Relaxed point defects in SiCd2O4 (Fddd)

Each is one defect in a periodic cell, named by the atoms that it adds and removes. Nearby atoms may have rearranged, and its site needn't be the most stable one. Unless it was free, the lattice is the bulk crystal's, which may come from another functional.

One O vacancy (Cd16O31Si8, charge +2), loosely relaxed in r2SCAN:
55
Lattice="6.013 -5.9355 4.9071 -6.013 -5.9355 4.9071 6.013 -5.9355 -4.9071" pbc="T T T"
Cd 5.207 -7.376 -3.064
O 7.311 -8.154 -2.355
O 3.151 -6.529 -2.301
Cd 3.778 -4.429 -1.903
Si 2.215 -7.375 -1.264
Cd 9.965 -10.563 -0.701
Cd 0.842 -4.397 -0.581
Cd 3.824 -10.324 -0.531
O 1.253 -6.466 -0.3
O 3.114 -8.257 -0.208
O 8.574 -8.763 -0.084
O 7.846 -11.235 0.027
O 5.946 -9.434 0.084
O 4.675 -5.361 0.133
O 1.666 -11.215 0.226
O -0.241 -9.447 0.246
O 2.902 -3.511 0.199
Cd 5.226 -7.418 0.564
Si 7.401 -9.836 0.66
Cd -0.679 -7.338 0.665
Si 0.716 -10.35 1.246
Si 3.764 -4.496 1.176
Cd 5.248 -13.505 1.87
Cd 2.3 -7.47 1.9
O 2.761 -5.369 2.127
O -0.227 -11.23 2.248
O 7.654 -9.593 2.239
O 1.666 -9.516 2.294
O -1.303 -3.532 2.264
O 7.249 -14.183 2.646
O 4.402 -8.493 2.629
O 6.136 -6.565 2.637
O -1.788 -8.183 2.716
O 0.183 -6.55 2.699
Cd 0.751 -4.43 2.774
O 3.477 -12.716 3.037
Cd 3.585 -10.457 3.195
Si 5.273 -7.541 3.644
Si -0.778 -7.37 3.739
Si 2.178 -13.437 3.753
Cd 0.693 -10.4 4.372
O 0.136 -8.306 4.727
O 6.289 -8.307 4.665
O 4.291 -6.719 4.66
O 1.395 -12.456 4.777
O -1.631 -6.481 4.852
O 4.701 -11.223 5.155
O 2.762 -9.529 5.18
Cd -3.761 -7.371 5.491
Cd 2.203 -7.403 5.467
Si 3.754 -10.357 6.186
Cd 2.203 -13.273 7.013
O -1.292 -9.664 7.177
O 2.863 -11.216 7.264
Cd 0.821 -10.39 7.953

One Si vacancy (Cd16O32Si7, charge -4), loosely relaxed in r2SCAN:
55
Lattice="6.013 -5.9355 4.9071 -6.013 -5.9355 4.9071 6.013 -5.9355 -4.9071" pbc="T T T"
Cd 5.238 -7.393 -3.076
O 7.358 -8.28 -2.243
Cd 3.763 -4.445 -1.959
Si 2.221 -7.409 -1.298
Cd 0.751 -4.451 -0.601
Cd 3.758 -10.381 -0.499
Cd 9.774 -10.39 -0.497
O 3.322 -8.193 -0.388
O 1.344 -6.557 -0.214
O 1.986 -11.376 0.113
O 7.681 -11.264 0.19
O 5.849 -9.507 0.189
O 4.537 -5.341 0.206
O 2.711 -3.563 0.22
Cd 5.309 -7.345 0.484
Si 6.766 -10.384 1.224
Si 3.661 -4.45 1.225
Cd 2.282 -7.443 1.832
Cd 5.309 -13.424 1.962
O 2.713 -5.337 2.229
O -1.207 -3.564 2.227
O -0.48 -11.371 2.337
O 5.849 -11.262 2.259
O 7.681 -9.506 2.259
O 1.987 -9.4 2.331
O 8.932 -12.423 2.477
O 4.597 -8.343 2.476
O 7.292 -14.324 2.696
O 0.162 -6.557 2.663
O 6.241 -6.445 2.695
O 3.322 -12.576 2.835
O -1.814 -8.194 2.837
Cd 3.759 -10.389 2.944
Cd 0.753 -4.45 3.05
Si 5.298 -7.424 3.608
Si 2.222 -13.36 3.746
Si -0.714 -7.411 3.747
Cd 0.755 -10.388 3.791
O 4.199 -6.641 4.519
O 1.281 -12.381 4.66
O 0.229 -8.391 4.659
O 6.175 -8.28 4.69
O 2.922 -14.279 4.879
O -1.412 -6.491 4.88
O 5.534 -15.333 5.025
O 4.803 -11.274 5.126
O 2.98 -9.492 5.113
Cd 2.213 -7.487 5.394
Cd 5.239 -13.38 5.524
Cd -3.735 -7.391 5.525
Si 3.856 -10.386 6.131
Cd 2.212 -13.282 6.869
O 2.979 -11.278 7.149
O -1.477 -9.491 7.15
Cd 0.753 -10.385 8.473

One Si vacancy (Cd16O32Si7, charge -3, atomic moments summing to 0.9 μB), loosely relaxed in r2SCAN:
55
Lattice="6.013 -5.9355 4.9071 -6.013 -5.9355 4.9071 6.013 -5.9355 -4.9071" pbc="T T T"
Cd 5.227 -7.371 -3.05
O 2.974 -6.481 -2.406
O 7.33 -8.282 -2.229
Cd 3.779 -4.433 -1.952
Si 2.223 -7.393 -1.3
Cd 0.767 -4.443 -0.579
Cd 9.792 -10.401 -0.501
Cd 3.813 -10.343 -0.542
O 3.289 -8.186 -0.35
O 1.316 -6.555 -0.23
O 7.683 -11.257 0.182
O 1.975 -11.226 0.185
O 5.846 -9.498 0.205
O 4.572 -5.331 0.208
O 2.734 -3.537 0.235
Cd 5.299 -7.347 0.514
Si 6.773 -10.386 1.224
Si 3.676 -4.451 1.226
Cd 2.259 -7.494 1.783
Cd 5.302 -13.423 1.932
O 5.852 -11.275 2.247
O 2.735 -5.363 2.219
O -1.249 -3.559 2.219
O 1.988 -9.552 2.255
O 7.683 -9.512 2.264
O -0.426 -11.351 2.386
O 4.506 -8.321 2.531
O 7.314 -14.288 2.654
O 0.191 -6.568 2.652
O 6.247 -6.473 2.715
O 3.291 -12.584 2.794
O -1.795 -8.194 2.774
Cd 3.823 -10.429 2.994
Cd 0.765 -4.459 3.028
Si 5.287 -7.426 3.639
Si 2.224 -13.375 3.746
Si -0.726 -7.407 3.716
Cd 0.746 -10.408 3.93
O 0.235 -8.362 4.636
O 4.223 -6.64 4.586
O 1.301 -12.418 4.701
O 6.208 -8.267 4.698
O -1.504 -6.511 4.825
O 2.976 -14.287 4.851
O 5.588 -15.353 4.977
O 4.761 -11.276 5.135
O 2.906 -9.521 5.093
Cd 2.221 -7.466 5.422
Cd 5.223 -13.4 5.497
Cd -3.755 -7.341 5.571
Si 3.806 -10.386 6.133
Cd 2.219 -13.302 6.839
O -1.438 -9.505 7.147
O 2.912 -11.253 7.176
Cd 0.738 -10.362 8.333

One interstitial O atom (Cd16O33Si8, charge -2), loosely relaxed in r2SCAN:
57
Lattice="6.013 -5.9355 4.9071 -6.013 -5.9355 4.9071 6.013 -5.9355 -4.9071" pbc="T T T"
Cd 5.341 -7.519 -3.008
O 7.428 -8.322 -2.236
Cd 3.834 -4.578 -1.834
Si 2.34 -7.418 -1.233
O 4.031 -7.421 -1.232
Cd 3.836 -10.261 -0.629
Cd 9.793 -10.408 -0.533
O 2.394 -8.773 -0.108
O 1.382 -6.56 -0.102
O 7.672 -11.165 0.075
O 5.822 -9.443 0.135
O 1.604 -11.39 0.272
O -0.262 -9.603 0.313
O 4.872 -5.144 0.299
O 2.843 -3.593 0.261
Cd 5.341 -7.32 0.544
Cd -0.65 -7.462 0.557
Si 6.759 -10.319 1.158
Si 0.747 -10.457 1.29
Si 3.827 -4.398 1.295
Cd 2.283 -7.504 1.821
Cd 5.363 -13.311 1.89
O 5.75 -11.17 2.136
O -1.139 -3.76 2.145
O 7.616 -9.382 2.173
O -0.19 -11.332 2.314
O 2.934 -5.381 2.258
O 1.66 -9.609 2.371
O 7.391 -14.216 2.551
O 3.257 -12.498 2.63
O 8.41 -11.998 2.553
O 4.349 -8.242 2.604
O 0.211 -6.619 2.61
O -1.68 -8.361 2.726
O 6.209 -6.467 2.711
Cd 0.845 -4.509 2.948
Cd 3.781 -10.367 2.981
Si 2.338 -13.354 3.677
Si -0.742 -7.419 3.676
Si 5.289 -7.419 3.676
Cd 6.876 -10.467 4.178
Cd 0.846 -10.331 4.406
O 6.209 -8.372 4.64
O -1.678 -6.477 4.628
O 3.258 -14.211 4.723
O 1.414 -12.453 4.683
O 0.211 -8.222 4.742
O 4.348 -6.596 4.747
O 4.66 -11.356 4.991
O 2.935 -9.457 5.099
Cd -3.699 -7.451 5.48
Cd 2.281 -7.333 5.537
Si 3.827 -10.442 6.059
Cd 2.313 -13.322 6.782
O 2.843 -11.245 7.095
O -1.353 -9.42 7.269
Cd 0.86 -10.308 8.081

One interstitial O atom (Cd16O33Si8, charge -1, atomic moments summing to 0.9 μB), loosely relaxed in r2SCAN:
57
Lattice="6.013 -5.9355 4.9071 -6.013 -5.9355 4.9071 6.013 -5.9355 -4.9071" pbc="T T T"
Cd 5.358 -7.514 -3.054
O 7.419 -8.315 -2.24
Cd 3.827 -4.473 -1.829
Si 2.296 -7.421 -1.229
O 3.991 -7.417 -1.233
Cd 3.826 -10.366 -0.63
Cd 9.8 -10.402 -0.538
O 2.565 -8.712 -0.096
O 1.361 -6.56 -0.131
O 7.669 -11.162 0.103
O 5.786 -9.444 0.17
O 2.839 -3.599 0.242
O 1.625 -11.374 0.252
O -0.207 -9.574 0.271
O 4.844 -5.182 0.272
Cd -0.681 -7.45 0.565
Cd 5.357 -7.325 0.591
Si 6.754 -10.31 1.173
Si 0.741 -10.464 1.275
Si 3.817 -4.416 1.279
Cd 5.332 -13.323 1.88
Cd 2.262 -7.489 1.859
O 5.807 -11.201 2.178
O 7.639 -9.401 2.195
O -1.169 -3.72 2.175
O -0.226 -11.33 2.278
O 1.658 -9.612 2.345
O 2.918 -5.379 2.252
O 8.583 -12.066 2.541
O 7.373 -14.212 2.576
O 3.253 -12.492 2.635
O 4.337 -8.254 2.614
O 0.222 -6.589 2.629
O -1.665 -8.315 2.687
O 6.202 -6.485 2.697
Cd 3.787 -10.373 2.986
Cd 0.841 -4.488 2.968
Si 2.334 -13.355 3.677
Si -0.721 -7.419 3.676
Si 5.275 -7.419 3.675
Cd 6.833 -10.444 4.229
Cd 0.842 -10.353 4.385
O 3.254 -14.217 4.718
O 1.406 -12.461 4.688
O 6.203 -8.351 4.653
O 0.222 -8.252 4.723
O 4.336 -6.586 4.738
O -1.663 -6.523 4.668
O 4.671 -11.33 5.018
O 2.918 -9.462 5.103
Cd -3.708 -7.453 5.481
Cd 2.261 -7.352 5.492
Si 3.817 -10.423 6.077
Cd 2.304 -13.321 6.78
O 2.839 -11.24 7.114
O -1.343 -9.443 7.244
Cd 0.82 -10.329 8.034

One interstitial Cd atom (Cd17O32Si8, charge +2), loosely relaxed in r2SCAN:
57
Lattice="6.013 -5.9355 4.9071 -6.013 -5.9355 4.9071 6.013 -5.9355 -4.9071" pbc="T T T"
Cd 5.252 -7.44 -3.011
O 3.221 -6.546 -2.265
O 7.3 -8.279 -2.219
Cd 3.787 -4.504 -1.884
Si 2.286 -7.362 -1.216
Cd 9.709 -10.483 -0.538
Cd 3.864 -10.278 -0.532
O 3.186 -8.238 -0.176
O 1.339 -6.473 -0.225
O 2.718 -3.729 0.12
O 7.637 -11.261 0.198
O -0.168 -9.613 0.166
O 5.866 -9.427 0.156
O 4.751 -5.291 0.215
O 1.918 -11.186 0.462
Cd 5.271 -7.373 0.587
Si 6.753 -10.321 1.198
Si 3.729 -4.473 1.185
Si 0.769 -10.368 1.296
Cd 5.363 -13.194 1.858
Cd 2.242 -7.379 1.865
O 5.753 -11.123 2.218
O 7.718 -9.471 2.213
O -1.357 -3.616 2.245
O -0.143 -11.3 2.277
O 1.567 -9.397 2.34
O 2.885 -5.325 2.294
O -1.564 -8.401 2.578
O 4.301 -8.269 2.626
O 0.163 -6.525 2.618
O 7.326 -14.137 2.66
O 3.199 -12.42 2.732
O 5.888 -6.257 2.718
Cd 3.658 -10.322 3.027
Cd 0.752 -4.464 3.007
Si -0.744 -7.436 3.62
Si 2.252 -13.343 3.689
Si 5.108 -7.355 3.684
Cd -4.207 -6.59 3.744
Cd 6.671 -10.325 4.284
Cd 0.746 -10.376 4.36
O 3.305 -14.291 4.522
O -1.854 -6.584 4.515
O 6.291 -8.115 4.561
O 0.142 -8.218 4.748
O 1.361 -12.527 4.778
O 4.197 -6.634 4.811
O 4.694 -11.277 5.092
O 2.779 -9.555 5.126
Cd 5.416 -13.364 5.386
Cd 2.205 -7.442 5.492
Cd -3.383 -7.709 5.902
Si 3.738 -10.435 6.121
Cd 2.608 -13.569 6.43
O -1.497 -9.292 6.997
O 2.78 -11.361 7.087
Cd 0.456 -10.101 7.813

One interstitial Cd atom (Cd17O32Si8, charge +1, atomic moments summing to 0.7 μB), relaxed in r2SCAN:
57
Lattice="6.013 -5.9355 4.9071 -6.013 -5.9355 4.9071 6.013 -5.9355 -4.9071" pbc="T T T"
Cd 5.266 -7.442 -3.035
O 3.238 -6.542 -2.259
O 7.32 -8.286 -2.213
Cd 3.789 -4.486 -1.88
Si 2.285 -7.353 -1.223
Cd 9.723 -10.468 -0.555
Cd 3.855 -10.281 -0.547
O 3.182 -8.236 -0.187
O 1.334 -6.473 -0.228
O -0.15 -9.615 0.138
O 2.715 -3.754 0.131
O 7.614 -11.269 0.182
O 5.871 -9.415 0.17
O 4.761 -5.291 0.215
O 1.93 -11.188 0.465
Cd 5.282 -7.369 0.605
Si 6.749 -10.333 1.201
Si 3.737 -4.481 1.192
Si 0.771 -10.371 1.28
Cd 5.354 -13.197 1.834
Cd 2.241 -7.383 1.848
O 5.74 -11.122 2.225
O 7.739 -9.528 2.221
O -1.337 -3.613 2.243
O -0.152 -11.298 2.255
O 1.561 -9.401 2.329
O 2.89 -5.331 2.297
O 7.317 -14.108 2.649
O -1.533 -8.388 2.595
O 4.257 -8.269 2.609
O 0.206 -6.534 2.607
O 3.219 -12.439 2.737
O 5.84 -6.271 2.735
Cd 3.657 -10.333 3.014
Cd 0.753 -4.464 3.011
Si -0.699 -7.427 3.629
Si 2.263 -13.347 3.696
Si 5.058 -7.372 3.69
Cd -4.236 -6.62 3.751
Cd 0.764 -10.381 4.346
Cd 6.654 -10.334 4.29
O 3.293 -14.292 4.559
O 6.161 -8.189 4.603
O -1.72 -6.531 4.57
O 0.181 -8.249 4.735
O 1.369 -12.51 4.762
O 4.158 -6.613 4.803
O 4.654 -11.313 5.13
O 2.824 -9.513 5.083
Cd 5.405 -13.379 5.397
Cd 2.2 -7.429 5.498
Cd -3.381 -7.701 5.872
Si 3.725 -10.404 6.122
Cd 2.591 -13.563 6.474
O -1.482 -9.306 7.006
O 2.682 -11.216 7.106
Cd 0.512 -10.122 7.768

One interstitial Si atom (Cd16O32Si9, charge +4), loosely relaxed in r2SCAN:
57
Lattice="6.013 -5.9355 4.9071 -6.013 -5.9355 4.9071 6.013 -5.9355 -4.9071" pbc="T T T"
Cd 5.217 -7.441 -2.889
O 3.242 -6.541 -2.225
O 7.221 -8.297 -2.112
Cd 3.818 -4.524 -1.892
Si 2.247 -7.375 -1.229
Cd 9.72 -10.435 -0.525
Cd 4.105 -10.05 -0.388
O 1.242 -6.552 -0.236
O 3.194 -8.148 -0.132
O 1.978 -11.094 0.146
O 2.834 -3.826 0.076
O 0.149 -2.524 0.055
O 7.671 -11.299 0.188
O 6.05 -9.354 0.194
O 4.995 -5.244 0.534
Cd 5.321 -7.34 0.603
Si 6.772 -10.408 1.221
Si 0.814 -10.342 1.178
Si 3.743 -4.484 1.253
Cd 5.205 -13.261 1.847
Cd 2.231 -7.371 1.874
O 5.606 -11.189 2.055
O -0.014 -11.293 2.199
O 1.723 -9.439 2.2
O 7.688 -9.675 2.349
O 2.842 -5.37 2.291
O -1.63 -8.472 2.364
O -1.43 -3.656 2.351
O 3.06 -12.429 2.527
O 7.338 -14.127 2.592
O 4.659 -8.177 2.648
O -0.016 -6.482 2.61
Cd 0.788 -4.498 2.995
Cd 3.725 -10.301 3.052
Si -0.944 -7.488 3.46
Si 2.249 -13.297 3.661
Si -3.78 -5.974 3.675
Si 5.42 -7.485 3.893
O -2.377 -6.714 4.11
Cd 6.668 -10.469 4.309
Cd 0.754 -10.303 4.273
O 3.29 -14.22 4.539
O -0.176 -8.17 4.706
O 1.427 -12.432 4.788
O 4.461 -6.521 4.76
O 5.901 -15.55 4.963
O 4.508 -11.293 5.128
O 2.745 -9.458 5.132
Cd 5.297 -13.38 5.317
Cd 2.262 -7.381 5.485
Cd -3.818 -7.858 5.785
Si 3.671 -10.351 6.146
Cd 2.332 -13.732 6.453
O 2.543 -11.144 7.184
O -1.617 -9.301 7.163
Cd 0.345 -10.078 7.663
O 0.79 -12.571 8.151

One interstitial Si atom (Cd16O32Si9, charge +3, atomic moments summing to 0.6 μB), loosely relaxed in r2SCAN:
57
Lattice="6.013 -5.9355 4.9071 -6.013 -5.9355 4.9071 6.013 -5.9355 -4.9071" pbc="T T T"
Cd 5.214 -7.453 -2.893
O 3.237 -6.551 -2.223
O 7.235 -8.297 -2.133
Cd 3.825 -4.523 -1.889
Si 2.248 -7.395 -1.23
Cd 9.72 -10.435 -0.529
Cd 4.127 -10.092 -0.35
O 1.251 -6.565 -0.233
O 3.2 -8.175 -0.141
O 0.125 -2.524 0.03
O 2.817 -3.831 0.071
O 7.668 -11.3 0.188
O 1.949 -11.154 0.162
O 6.08 -9.331 0.207
O 4.99 -5.223 0.542
Cd 5.316 -7.327 0.602
Si 0.802 -10.36 1.169
Si 6.79 -10.397 1.228
Si 3.729 -4.47 1.255
Cd 5.199 -13.242 1.835
Cd 2.232 -7.378 1.867
O 5.628 -11.172 2.079
O -0.04 -11.296 2.195
O 1.711 -9.455 2.19
O 2.842 -5.365 2.295
O 7.718 -9.678 2.352
O -1.607 -8.462 2.389
O -1.428 -3.663 2.358
O 3.075 -12.422 2.546
O 7.328 -14.137 2.594
O 4.623 -8.164 2.642
O 0.046 -6.501 2.591
Cd 3.721 -10.295 3.049
Cd 0.784 -4.494 3.002
Si -0.906 -7.466 3.464
Si 2.247 -13.296 3.659
Si -3.782 -6.013 3.674
Si 5.393 -7.47 3.884
O -2.295 -6.633 4.121
Cd 6.662 -10.475 4.304
Cd 0.757 -10.298 4.271
O 3.27 -14.223 4.557
O -0.136 -8.152 4.71
O 1.41 -12.427 4.767
O 4.424 -6.532 4.772
O 5.898 -15.554 4.956
O 4.517 -11.304 5.142
O 2.757 -9.47 5.137
Cd 5.295 -13.393 5.316
Cd 2.255 -7.389 5.486
Cd -3.828 -7.832 5.75
Si 3.674 -10.365 6.158
Cd 2.344 -13.706 6.48
O 2.544 -11.173 7.177
O -1.649 -9.27 7.156
Cd 0.324 -10.099 7.631
O 0.729 -12.522 8.13

O in place of one Cd atom (Cd15O33Si8, charge +2, atomic moments summing to 1.8 μB), loosely relaxed in r2SCAN:
56
Lattice="6.013 -5.9355 4.9071 -6.013 -5.9355 4.9071 6.013 -5.9355 -4.9071" pbc="T T T"
Cd 5.19 -7.444 -3.033
O 7.24 -8.199 -2.262
O 3.266 -6.521 -2.162
Cd 3.859 -4.411 -1.979
Si 2.265 -7.409 -1.218
Cd 3.761 -10.42 -0.576
Cd 9.755 -10.324 -0.588
Cd 0.772 -4.458 -0.628
O 3.157 -8.316 -0.164
O 1.306 -6.549 -0.203
O 1.684 -11.246 0.08
O 4.964 -5.408 0.136
O 3 -3.64 0.1
O 7.77 -11.257 0.205
O 5.861 -9.575 0.178
Cd 5.128 -7.625 0.731
Si 0.723 -10.379 1.066
Si 6.798 -10.412 1.234
Si 3.893 -4.411 1.202
Cd 5.286 -13.3 1.854
Cd 2.192 -7.376 1.874
O -0.175 -11.274 2.097
O 1.625 -9.491 2.102
O 5.826 -11.253 2.244
O 2.988 -5.347 2.169
O 7.728 -9.533 2.257
O -1.273 -3.618 2.333
O 7.394 -14.196 2.612
O -1.619 -8.257 2.571
O 3.087 -12.366 2.652
O 4.262 -8.277 2.739
O 6.163 -6.569 2.653
O 0.216 -6.485 2.658
Cd 0.801 -4.407 3.045
Cd 3.614 -10.325 3.107
Si 2.146 -13.233 3.627
Si -0.719 -7.406 3.644
Si 5.255 -7.409 3.73
O 2.976 -14.074 4.735
O 6.223 -8.296 4.72
O 0.209 -8.209 4.726
O -1.74 -6.606 4.661
O 1.064 -12.406 4.825
O 4.334 -6.517 4.755
O 0.437 -11.083 4.894
O 5.764 -15.437 4.988
O 4.716 -11.24 5.11
O 3.016 -9.405 5.126
Cd 5.241 -13.338 5.441
Cd -3.776 -7.441 5.442
Cd 2.23 -7.436 5.444
Si 3.82 -10.371 6.169
Cd 2.257 -13.366 6.902
O 2.834 -11.259 7.118
O -1.24 -9.458 7.119
Cd 0.8 -10.376 7.767

O in place of one Cd atom (Cd15O33Si8, charge -2), loosely relaxed in r2SCAN:
56
Lattice="6.013 -5.9355 4.9071 -6.013 -5.9355 4.9071 6.013 -5.9355 -4.9071" pbc="T T T"
Cd 5.266 -7.443 -3.063
O 7.34 -8.26 -2.17
O 3.22 -6.497 -2.247
Cd 4.281 -4.558 -1.604
Si 2.257 -7.428 -1.293
Cd 3.635 -10.448 -0.593
Cd 0.794 -4.439 -0.642
Cd 9.894 -10.338 -0.512
O 3.195 -8.32 -0.304
O 1.321 -6.572 -0.246
O 1.761 -11.298 0.209
O 5.705 -9.645 0.204
O 7.693 -11.241 0.255
O -0.188 -9.487 0.265
O 2.745 -3.595 0.279
O 4.361 -5.597 0.426
Cd 5.305 -7.525 0.558
Si 0.814 -10.391 1.18
Si 6.695 -10.422 1.26
Si 3.605 -4.497 1.331
Cd 2.297 -7.375 1.792
Cd 5.183 -13.367 2.013
O -0.064 -11.37 2.14
O 1.749 -9.428 2.101
O 5.785 -11.305 2.286
O 7.538 -9.46 2.254
O -1.223 -3.593 2.301
O 2.663 -5.292 2.409
O 7.318 -14.194 2.558
O 4.374 -8.259 2.642
O 0.048 -6.473 2.621
O -1.736 -8.342 2.715
O 6.258 -6.485 2.664
O 3.158 -12.422 2.764
Cd 3.549 -10.294 3.129
Cd 0.737 -4.423 3.138
Si -0.801 -7.399 3.637
Si 5.309 -7.361 3.652
Si 2.216 -13.297 3.782
O 0.407 -8.197 4.492
O 3.228 -14.189 4.732
O -0.047 -9.601 4.746
O 6.204 -8.257 4.699
O 4.337 -6.514 4.66
O -1.662 -6.649 4.791
O 1.274 -12.525 4.852
O 4.789 -11.234 5.098
O 2.991 -9.408 5.195
Cd 5.294 -13.348 5.467
Cd 2.351 -7.352 5.487
Cd -3.794 -7.424 5.578
Si 3.888 -10.366 6.139
Cd 0.791 -10.43 6.641
Cd 2.272 -13.395 6.839
O 2.918 -11.275 7.104
O -1.416 -9.533 7.185

O in place of one Cd atom (Cd15O33Si8, charge -4), loosely relaxed in r2SCAN:
56
Lattice="6.013 -5.9355 4.9071 -6.013 -5.9355 4.9071 6.013 -5.9355 -4.9071" pbc="T T T"
Cd 5.162 -7.487 -3.112
O 7.492 -8.352 -2.336
O 3.26 -6.519 -2.238
Si 2.296 -7.419 -1.265
Cd 3.645 -10.423 -0.594
Cd 9.92 -10.356 -0.623
O 3.239 -8.315 -0.281
O 1.37 -6.571 -0.198
O 1.743 -11.266 0.052
O 2.677 -3.611 0.193
O 7.888 -10.975 0.256
O 5.642 -9.761 0.274
O 4.167 -5.71 0.419
Cd 5.288 -7.569 0.639
Cd -0.624 -7.423 0.572
Si 0.752 -10.378 0.962
Si 6.768 -10.377 1.283
Si 3.513 -4.502 1.251
Cd 2.362 -7.334 1.791
Cd 5.119 -13.323 1.905
O -0.065 -11.421 1.897
O 1.51 -9.315 1.926
O 6.145 -11.496 2.262
O 7.4 -9.291 2.291
O 2.642 -5.235 2.422
O -1.143 -3.641 2.421
O 0.026 -6.453 2.593
O 7.34 -14.222 2.655
O -1.57 -8.44 2.748
O 4.248 -8.313 2.667
O 6.176 -6.535 2.663
O 3.046 -12.285 2.751
Cd 0.752 -4.431 3.208
Cd -1.113 -10.481 3.568
Cd 2.543 -10.274 3.591
Si 5.21 -7.417 3.64
Si 2.303 -13.414 3.684
Si -0.759 -7.365 3.697
Cd 6.75 -10.39 4.228
O 3.508 -14.149 4.511
O -1.897 -6.63 4.625
O 4.259 -6.528 4.625
O 0.714 -10.503 4.685
O 6.133 -8.262 4.711
O 0.29 -7.839 4.812
O 5.819 -15.439 4.904
O 1.286 -13.085 4.879
O 4.825 -11.219 5.121
O 3.272 -9.151 5.356
Cd -3.877 -7.414 5.47
Cd 2.233 -7.219 5.561
Si 3.99 -10.333 6.179
Cd 2.387 -13.378 6.849
Cd 0.761 -10.362 6.798
O 2.942 -11.264 7.027
O -1.427 -9.51 6.966

O in place of one Cd atom (Cd15O33Si8, charge +1, atomic moments summing to 0.9 μB), loosely relaxed in r2SCAN:
56
Lattice="6.013 -5.9355 4.9071 -6.013 -5.9355 4.9071 6.013 -5.9355 -4.9071" pbc="T T T"
Cd 5.165 -7.446 -3.058
O 7.255 -8.209 -2.278
O 3.234 -6.497 -2.183
Cd 3.889 -4.417 -1.984
Si 2.266 -7.397 -1.225
Cd 3.743 -10.405 -0.594
Cd 9.769 -10.341 -0.571
O 3.181 -8.307 -0.199
O 1.329 -6.539 -0.191
O 1.666 -11.233 0.099
O 4.958 -5.4 0.141
O 3.004 -3.637 0.108
O 7.78 -11.245 0.193
O 5.871 -9.565 0.17
Cd 5.131 -7.622 0.714
Si 0.716 -10.375 1.127
Si 6.808 -10.406 1.222
Si 3.893 -4.41 1.211
Cd 5.282 -13.303 1.852
Cd 2.195 -7.386 1.879
O -0.194 -11.303 2.099
O 1.639 -9.465 2.111
O 5.841 -11.257 2.23
O 2.988 -5.361 2.162
O 7.734 -9.529 2.252
O -1.26 -3.623 2.321
O 7.371 -14.194 2.636
O -1.635 -8.255 2.592
O 6.174 -6.563 2.638
O 3.09 -12.372 2.652
O 4.295 -8.296 2.705
O 0.215 -6.494 2.68
Cd 0.796 -4.414 3.039
Cd 3.561 -10.311 3.125
Si 2.151 -13.247 3.623
Si -0.731 -7.405 3.667
Si 5.262 -7.415 3.704
Cd 6.765 -10.403 4.269
O 2.973 -14.086 4.735
O 6.241 -8.296 4.69
O -1.759 -6.573 4.658
O 4.336 -6.535 4.72
O 1.084 -12.415 4.82
O 0.166 -8.213 4.752
O 0.449 -11.074 4.897
O 5.752 -15.43 5.037
O 4.728 -11.269 5.117
O 3.035 -9.393 5.132
Cd -3.781 -7.431 5.434
Cd 2.206 -7.447 5.44
Cd 5.256 -13.338 5.468
Si 3.825 -10.374 6.15
Cd 2.266 -13.36 6.9
O 2.83 -11.256 7.105
O -1.248 -9.466 7.147
Cd 0.807 -10.375 7.8

O in place of one Cd atom (Cd15O33Si8, charge -1, atomic moments summing to 0.9 μB), loosely relaxed in r2SCAN:
56
Lattice="6.013 -5.9355 4.9071 -6.013 -5.9355 4.9071 6.013 -5.9355 -4.9071" pbc="T T T"
Cd 5.299 -7.415 -3.029
O 3.206 -6.581 -2.273
O 7.324 -8.224 -2.192
Cd 3.956 -4.537 -1.764
Si 2.244 -7.457 -1.27
Cd 9.904 -10.345 -0.582
Cd 3.699 -10.456 -0.5
O 3.178 -8.349 -0.285
O 1.329 -6.564 -0.241
O 7.636 -11.329 0.23
O 5.789 -9.576 0.24
O -0.162 -9.488 0.16
O 2.741 -3.567 0.22
O 1.759 -11.288 0.266
O 4.317 -5.588 0.296
Cd 5.31 -7.464 0.524
Si 0.771 -10.358 1.189
Si 3.629 -4.482 1.237
Si 6.742 -10.436 1.267
Cd 2.327 -7.347 1.784
Cd 5.163 -13.296 2.116
O -0.192 -11.266 2.146
O 1.676 -9.388 2.137
O 7.73 -9.574 2.244
O 5.777 -11.227 2.318
O -1.211 -3.595 2.317
O 2.718 -5.218 2.383
O 7.263 -14.187 2.586
O 0.151 -6.515 2.641
O 6.243 -6.521 2.647
O -1.729 -8.314 2.673
O 4.333 -8.261 2.655
O 3.159 -12.403 2.751
Cd 0.753 -4.406 3.136
Cd 3.474 -10.273 3.174
Si -0.804 -7.383 3.588
Si 5.289 -7.381 3.654
Si 2.224 -13.291 3.766
Cd 6.754 -10.376 4.296
O 0.392 -8.336 4.456
O 3.242 -14.22 4.672
O 0.004 -9.589 4.729
O 6.196 -8.268 4.689
O 4.347 -6.51 4.666
O -1.567 -6.68 4.821
O 1.318 -12.501 4.851
O 4.763 -11.253 5.132
O 2.909 -9.467 5.277
Cd 5.299 -13.362 5.455
Cd 2.396 -7.377 5.502
Cd -3.797 -7.424 5.557
Si 3.879 -10.393 6.194
Cd 2.245 -13.418 6.795
Cd 0.845 -10.402 6.993
O -1.303 -9.526 7.006
O 2.961 -11.319 7.204
